Relaxed point defects in MnFe2Sn3 (Cmmm)

Each is one defect in a periodic cell, named by the atoms that it adds and removes. Nearby atoms may have rearranged, and its site needn't be the most stable one. Unless it was free, the lattice is the bulk crystal's, which may come from another functional.

One interstitial Mg atom (Fe24MgMn12Sn36, net moment 91.6 μB), relaxed in r2SCAN with the lattice free:
73
Lattice="10.6665 0 0 -5.3332 -9.3384 0 0 0 -13.5842" pbc="T T T"
Sn 2.66 -9.321 -13.566
Fe 1.33 -6.984 -13.583
Fe 3.99 -6.984 -13.583
Sn -0.007 -4.652 -13.572
Mn 2.66 -4.667 -13.581
Sn 5.327 -4.652 -13.572
Mn 7.993 -4.637 -13.581
Fe 6.663 -2.321 -13.583
Fe 9.323 -2.321 -13.583
Mg -2.673 -9.321 -11.83
Sn 0.015 -7.732 -11.321
Sn 5.305 -7.732 -11.321
Sn -2.673 -6.19 -11.317
Sn 2.66 -6.224 -11.316
Sn 2.66 -3.114 -11.317
Sn 7.993 -3.081 -11.316
Sn -0.028 -1.572 -11.321
Sn 5.348 -1.572 -11.321
Mn -0.003 -9.321 -9.059
Mn 5.323 -9.321 -9.059
Fe -1.339 -6.979 -9.052
Fe 1.325 -6.988 -9.051
Fe 3.996 -6.988 -9.051
Fe 6.66 -6.979 -9.052
Fe 1.326 -2.325 -9.052
Fe 3.994 -2.325 -9.052
Fe 6.658 -2.317 -9.051
Fe 9.329 -2.317 -9.051
Sn 2.66 -9.321 -9.05
Sn -0.007 -4.652 -9.047
Mn 2.66 -4.65 -9.044
Sn 5.327 -4.652 -9.047
Mn 7.993 -4.654 -9.044
Sn -2.673 -9.321 -8.844
Sn -0.011 -7.755 -6.785
Sn 5.331 -7.755 -6.785
Sn -2.673 -6.227 -6.782
Sn 2.66 -6.228 -6.797
Sn 2.66 -3.077 -6.782
Sn 7.993 -3.076 -6.797
Sn -0.002 -1.549 -6.785
Sn 5.323 -1.549 -6.785
Sn 2.66 -9.321 -4.554
Sn -0.007 -4.652 -4.553
Sn 5.327 -4.652 -4.553
Mn -0.001 -9.321 -4.523
Mn 5.321 -9.321 -4.523
Fe -1.338 -6.978 -4.522
Fe 1.334 -6.983 -4.541
Fe 3.986 -6.983 -4.541
Fe 6.658 -6.978 -4.522
Mn 2.66 -4.666 -4.544
Mn 7.993 -4.638 -4.544
Fe 1.325 -2.327 -4.522
Fe 3.995 -2.327 -4.522
Fe 6.667 -2.321 -4.541
Fe 9.319 -2.321 -4.541
Sn -2.673 -9.321 -4.256
Sn 0.038 -7.725 -2.276
Sn 5.282 -7.725 -2.276
Sn -2.673 -6.168 -2.278
Sn 2.66 -6.223 -2.268
Sn 2.66 -3.137 -2.278
Sn 7.993 -3.082 -2.268
Sn -0.051 -1.579 -2.276
Sn 5.371 -1.579 -2.276
Sn -2.673 -9.321 -0.998
Mn -5.295 -9.321 -0.004
Mn -0.051 -9.321 -0.004
Fe -3.979 -7.016 -0.008
Fe -1.367 -7.016 -0.008
Fe 1.354 -2.288 -0.008
Fe 3.966 -2.288 -0.008
